Crystal record: AgMnF3 (Pm-3m)

AgMnF3 was modelled from RbVF3 (Pm-3m; itself a randomly generated crystal) by replacing V by Mn, then replacing Rb by Ag.

Method
Structure relaxed by PBEsol in the program VASP. Relaxed separately: the machine-learned potential MACE-MPA-0.

Computing times, on virtual CPUs of a shared server
Method | k-points | One run
PBEsol (VASP) | 8×8×8 | 2.3 min on 2 CPUs
r2SCAN (VASP) | 8×8×8 | 4.6 min on 6 CPUs
MACE-MPA-0 | n/a | under 1 s on 1 CPU
One run is the wall time to compute the 10-atom cell from scratch, at fixed geometry with those k-points, plus any analysis of its bands, orbitals and charges, which differs between methods.

A machine-learned potential finds that this structure, once disturbed, distorts and gains at least 70 meV per atom. PBEsol often misses the gap of magnetic compounds like this one. The formation energy's elemental references include antiferromagnetic fcc Mn. Bulk AgMnF3 was computed with one antiparallel order, which can lower its symmetry. At its relaxed geometry under PBEsol, the parallel order ends about 25 meV per magnetic atom lower, so the moment, gap and stability given are not the ground state's.

Structure
{"space_group": "Pm-3m (No. 221)", "abc_angstrom": [4.071, 4.071, 4.071], "angles": [90, 90, 90], "sites": [["F", "3c", 0, 0.5, 0.5], ["Mn", "1b", 0.5, 0.5, 0.5], ["Ag", "1a", 0, 0, 0]]}

Properties
Formation energy (eV/atom): PBEsol gives −1.648
Volume per atom (Å³): PBEsol gives 13.50, MACE-MPA-0 gives 14.66
Bulk modulus (GPa): MACE-MPA-0 gives 75

It has no band gap in PBEsol, and the states at the Fermi level are mainly Mn d.

Stability
At 0 K, MACE-MPA-0 finds it unstable, with imaginary vibration at the zone centre (down to 139i cm⁻¹).